Relaxed surfaces of HfSc2Ge7Te12 (C2/m)

Miller indices refer to the conventional cell with roughly a = 7.2 Å, b = 12.5 Å, c = 14.1 Å, beta = 99.7°. A slab's termination, or an adsorbate's site, needn't be the most stable one. Unless it was free, the lattice is the bulk crystal's, which may come from another functional.

A (021) slab (14 Ge, 2 Hf, 4 Sc and 24 Te atoms), relaxed in r2SCAN+rVV10 with the first 17 atoms held:
44
Lattice="7.2268 0 0 -1.2308 15.1924 0 0 0 27.0258" pbc="T T F"
Te 5.96 6.289 11.34
Sc 2.422 0.604 11.526
Te 4.786 10.17 11.818
Ge 1.37 4.83 12.003
Te 3.571 14.301 12.285
Te 3.58 3.066 12.804
Te 2.441 7.125 13.202
Ge 6.1 12.564 13.223
Ge 6.036 1.507 13.513
Ge 4.741 5.643 13.803
Te 1.173 11.081 13.824
Te 0.033 15.141 14.221
Te 0.043 3.906 14.74
Ge 2.244 13.377 15.023
Te 6.054 8.036 15.207
Sc 2.422 2.41 15.5
Te 4.88 11.917 15.686
Ge 2.583 9.986 7.742
Te 4.825 8.51 8.085
Te 3.63 12.539 8.534
Te 3.712 1.288 9.043
Ge 5.782 10.919 9.388
Te 2.406 5.393 9.524
Sc 4.772 14.986 9.896
Te 1.308 9.312 10.033
Ge 4.528 3.714 10.224
Hf 3.675 7.768 10.531
Te -0.075 13.432 10.467
Te 0.047 2.124 10.943
Ge 2.523 11.73 10.987
Ge 1.121 6.536 15.787
Te 4.764 0.926 16.242
Hf 0.044 10.526 16.392
Te 3.638 4.771 16.666
Ge -1.056 14.117 16.674
Te 2.364 8.844 17.009
Sc 6.117 3.226 17.157
Te 1.22 12.802 17.549
Ge 4.985 7.534 17.625
Te 1.151 1.782 18.104
Te -0.076 5.647 18.528
Ge 2.215 4.132 18.914
Te 6.174 9.68 18.945
Ge 1.125 8.127 19.319

A (110) slab (28 Ge, 4 Hf, 8 Sc and 48 Te atoms), relaxed in r2SCAN+rVV10:
88
Lattice="14.0346 0 0 -1.2269 14.4491 0 0 0 27.3934" pbc="T T F"
Te 7.64 6.703 7.708
Ge 5.904 8.695 7.794
Te 7.04 13.875 7.781
Te 10.985 9.452 8.319
Ge 8.855 11.783 8.283
Te 11.534 2.154 8.368
Ge 9.818 4.271 8.392
Te -0.028 12.147 8.842
Te 0.535 4.856 8.87
Ge 1.618 10.011 9.248
Te 4.528 0.313 9.345
Ge 2.295 2.736 9.255
Te 3.954 7.539 9.317
Sc 5.964 5.575 9.654
Sc 5.281 12.803 9.691
Te 7.659 3.137 9.839
Ge 9.522 0.785 9.915
Te 7.029 10.334 9.878
Ge 9.272 8.227 9.979
Te 10.249 12.926 10.337
Te 10.929 5.691 10.43
Hf 12.729 3.479 10.548
Hf 12.187 10.727 10.51
Te 0.636 1.305 10.865
Te -0.002 8.531 10.855
Ge 1.295 13.393 10.986
Ge 1.699 5.957 11.111
Te 3.939 3.944 11.209
Te 3.289 11.151 11.242
Sc 5.734 1.622 11.618
Sc 5.123 8.85 11.662
Te 7.065 6.723 11.937
Te 6.45 13.932 11.93
Ge 9.178 4.231 12.124
Ge 8.655 11.521 12.172
Te 10.939 2.135 12.398
Te 10.351 9.373 12.376
Te -0.665 12.033 12.831
Te 0.004 4.748 12.886
Ge 1.007 9.904 13.069
Ge 1.751 2.498 13.159
Te 3.942 0.342 13.488
Te 3.332 7.573 13.484
Ge 5.214 5.379 13.64
Ge 4.527 12.377 13.753
Te 7.026 2.964 13.905
Te 6.409 10.182 13.909
Ge 9.216 0.808 14.235
Ge 8.733 7.852 14.324
Te 9.736 13.007 14.507
Te 10.406 5.722 14.562
Te 0.028 1.172 14.996
Te -0.611 8.382 15.018
Ge 1.086 6.234 15.221
Ge 0.563 13.525 15.269
Te 3.291 3.824 15.463
Te 2.675 11.033 15.457
Sc 4.618 8.906 15.732
Sc 5.234 1.684 15.775
Te 6.452 6.605 16.152
Te 5.802 13.811 16.185
Ge 8.041 11.798 16.282
Ge 8.446 4.362 16.408
Te 10.332 2.002 16.529
Te 9.743 9.224 16.538
Hf 11.046 14.277 16.845
Hf 11.588 7.028 16.883
Te 12.846 12.065 16.964
Te 13.526 4.83 17.057
Ge 0.468 9.529 17.415
Ge 1.446 2.522 17.479
Te 2.712 7.421 17.516
Te 3.308 0.169 17.554
Sc 4.459 4.953 17.702
Sc 3.776 12.181 17.74
Te 6.44 2.994 18.049
Ge 8.673 0.571 18.139
Ge 8.122 7.744 18.145
Te 5.787 10.216 18.076
Te 9.206 12.899 18.524
Te 9.769 5.608 18.551
Te 13.469 1.152 19.025
Ge -0.077 13.485 19.002
Ge 0.885 5.973 19.11
Te 12.79 8.304 19.074
Te 2.701 3.881 19.613
Ge 3.836 9.06 19.599
Te 2.101 11.053 19.686

A (010) slab (14 Ge, 2 Hf, 4 Sc and 24 Te atoms), relaxed in r2SCAN+rVV10 with the first 22 atoms held:
44
Lattice="7.2268 0 0 2.3826 13.8309 0 0 0 27.5037" pbc="T T F"
Hf 3.613 0 11.676
Te 1.267 1.663 11.676
Ge 5.857 3.266 11.676
Te 3.647 5.203 11.676
Ge 1.191 6.915 11.676
Te 5.963 8.628 11.676
Ge 3.752 10.565 11.676
Te 8.343 12.168 11.676
Te 4.786 1.672 13.718
Ge 2.486 3.27 13.651
Ge 7.123 10.56 13.651
Te 4.823 12.159 13.718
Te 7.184 5.24 13.786
Te 2.425 8.591 13.786
Sc 4.805 6.915 13.859
Sc 1.191 6.915 15.779
Te 1.173 1.672 15.92
Te 3.571 5.24 15.852
Te 6.039 8.591 15.852
Te 8.437 12.159 15.92
Ge 6.1 3.27 15.987
Ge 3.51 10.56 15.987
Te 3.432 5.251 7.447
Te 6.178 8.58 7.447
Sc 1.191 6.915 7.926
Sc 4.805 6.915 9.307
Ge 2.678 3.487 9.643
Ge 6.931 10.344 9.643
Te 4.817 1.693 9.674
Te 7.139 5.212 9.667
Te 2.47 8.618 9.667
Te 4.793 12.138 9.674
Ge 4.805 6.915 17.63
Ge 2.152 3.23 17.913
Ge 7.458 10.6 17.913
Te 4.853 1.613 17.962
Te 7.249 5.17 17.976
Te 2.361 8.661 17.976
Te 4.757 12.218 17.962
Hf 0 0 18.064
Ge 6.099 3.251 19.734
Ge 3.51 10.58 19.734
Te 1.104 1.737 20.039
Te 8.505 12.093 20.039

A (13-3) slab (28 Ge, 4 Hf, 8 Sc and 48 Te atoms), relaxed in r2SCAN+rVV10 with the first 44 atoms held:
88
Lattice="12.5309 0 0 -4.1632 16.8821 0 0 0 29.6856" pbc="T T F"
Ge 2.021 6.291 13.2
Ge 10.645 6.285 13.182
Sc 10.46 1.91 13.296
Te 0.065 8.295 13.275
Te 8.364 8.357 13.347
Ge 6.35 14.377 13.346
Te 0.111 16.726 13.33
Te 8.392 16.77 13.331
Ge 2.15 1.953 13.358
Sc 6.371 1.996 13.42
Te 4.276 4.017 13.385
Te 8.439 4.003 13.364
Te 0.026 4.062 13.385
Ge 6.318 6.41 13.37
Te 4.295 8.348 13.352
Hf 6.334 10.394 13.358
Te 4.304 12.431 13.369
Te 8.372 12.439 13.364
Te 0.072 12.493 13.44
Te 4.229 16.785 13.351
Ge -1.884 14.496 13.516
Ge 2.023 14.503 13.533
Ge 4.393 8.364 16.152
Ge 8.3 8.37 16.17
Te 6.344 10.374 16.246
Te 10.554 1.923 16.3
Te 2.141 1.981 16.321
Te 6.303 1.967 16.301
Sc 4.209 3.988 16.266
Ge 8.429 4.032 16.328
Te 2.187 6.082 16.334
Ge 0.066 8.489 16.34
Te -1.956 10.427 16.322
Te 2.112 10.436 16.317
Hf 0.082 12.473 16.328
Te -1.948 14.51 16.339
Te 2.121 14.518 16.334
Ge 0.098 16.456 16.316
Sc 0.119 4.075 16.39
Te 6.305 6.141 16.355
Te 10.555 6.096 16.355
Te 6.352 14.571 16.41
Ge 4.395 16.575 16.486
Ge 8.302 16.582 16.503
Te 0.119 8.319 7.48
Ge 1.602 10.558 7.92
Ge -1.177 10.675 7.924
Ge 0.272 11.947 10.052
Te 2.408 15.137 10.074
Te 10.344 1.626 10.285
Te 2.09 1.846 10.295
Hf 0.099 8.256 10.322
Te -1.933 14.687 10.282
Te 2.05 6.104 10.448
Te 10.519 6.299 10.415
Te 6.428 14.569 10.431
Te 6.088 2.15 10.474
Ge -0.054 4.372 10.538
Te 2.282 10.128 10.515
Te -1.845 10.339 10.532
Te 6.385 10.396 10.501
Sc -0.005 16.776 10.479
Ge 4.514 12.397 10.633
Ge 8.26 12.525 10.623
Sc -4.001 16.646 10.555
Ge 7.96 0.385 10.743
Ge 2.619 5.599 18.942
Ge 10.633 1.613 19.148
Sc 10.417 6.22 19.13
Ge -1.844 10.342 19.063
Ge 1.902 10.47 19.053
Te 4.491 3.835 19.211
Sc 6.421 6.09 19.207
Te 0.031 12.471 19.185
Te 8.261 12.528 19.153
Te 4.134 12.738 19.171
Te 4.366 16.762 19.238
Te -0.012 8.298 19.255
Te 8.428 16.568 19.271
Te 8.489 4.139 19.391
Te 0.236 4.359 19.401
Te 8.35 8.18 19.403
Hf 6.317 14.611 19.364
Te 4.008 7.73 19.612
Ge 6.144 10.92 19.634
Ge 7.594 12.192 21.761
Ge 4.815 12.309 21.765
Te 6.297 14.548 22.205

A (11-1) slab (14 Ge, 2 Hf, 4 Sc and 24 Te atoms), relaxed in r2SCAN+rVV10:
44
Lattice="7.2505 0 0 -2.4142 14.4545 0 0 0 26.6154" pbc="T T F"
Ge 4.828 4.37 7.577
Te 2.571 2.864 7.807
Te 1.093 9.984 7.76
Te 3.83 6.809 8.579
Sc -1.143 8.597 8.715
Te 2.422 14.052 8.808
Ge 1.305 4.811 9.319
Ge 0.265 12.3 9.329
Te 6.033 3.443 9.833
Te 4.808 10.725 9.835
Ge 2.305 9.139 10.117
Hf 3.636 1.713 10.241
Te 1.275 0.245 10.715
Te 0.02 7.478 10.937
Ge 4.756 5.738 11.062
Ge 3.502 13.279 11.266
Te 2.475 4.073 11.628
Te 1.202 11.316 11.812
Sc -1.314 9.713 12.308
Te 4.802 0.899 12.738
Te 3.693 8.018 12.827
Ge 0.074 13.834 13.001
Ge 1.208 6.082 13.614
Te 4.84 11.898 13.788
Te 6.145 4.562 13.878
Sc 2.596 10.203 14.307
Te 0.08 8.6 14.803
Te 1.221 1.388 14.988
Ge 5.031 6.637 15.349
Ge 3.777 14.178 15.553
Te 1.262 12.438 15.678
Te 2.422 5.216 15.9
Hf 0.061 3.748 16.374
Ge -1.023 10.777 16.499
Te 4.914 2.019 16.783
Te 3.725 9.191 16.78
Ge 2.391 0.65 17.297
Ge 1.017 7.616 17.286
Te 6.11 5.864 17.807
Sc 2.425 11.319 17.9
Te 4.702 13.106 18.036
Te 1.126 2.597 18.808
Te 0.189 9.931 18.856
Ge 6.119 1.091 19.039

A (111) slab (14 Ge, 2 Hf, 4 Sc and 24 Te atoms), relaxed in r2SCAN+rVV10:
44
Lattice="7.2505 0 0 -2.4615 16.1462 0 0 0 27.1028" pbc="T T F"
Ge 0.146 4.533 7.728
Te 2.382 5.94 8.196
Te 1.211 1.87 8.288
Ge 3.417 3.378 9.215
Sc 0.07 15.776 9.531
Te 0.066 8.897 9.894
Te 4.883 0.934 10.028
Te 1.053 13.196 9.952
Te 6.141 4.963 10.083
Hf 1.219 6.457 10.726
Ge 0.167 2.54 10.929
Ge 2.34 10.098 10.924
Ge 3.332 14.44 11.029
Te 2.48 3.929 11.724
Te 3.589 7.844 11.7
Te 4.803 12.011 11.79
Te -1.239 16.017 11.923
Ge -1.048 9.128 12.422
Ge 3.772 1.463 12.737
Sc -0.116 13.439 12.655
Te 0.079 6.784 13.406
Te 1.281 10.939 13.45
Te 6.039 2.879 13.697
Te 2.376 14.87 13.653
Ge 2.346 8.2 14.366
Sc 3.773 12.37 14.448
Ge 7.167 0.535 14.681
Te 4.895 9.792 15.18
Te -1.146 13.798 15.313
Te 2.529 1.819 15.403
Te 3.638 5.734 15.379
Ge 0.324 11.369 16.073
Ge 5.952 7.123 16.173
Ge 1.317 15.711 16.179
Hf 4.899 3.206 16.377
Te -0.022 4.7 17.02
Te 1.236 8.728 17.075
Te 6.053 0.765 17.209
Te 2.604 12.613 17.15
Sc 3.587 10.033 17.572
Ge 2.702 6.284 17.888
Te 4.907 7.793 18.815
Te 3.737 3.723 18.906
Ge 5.972 5.13 19.375
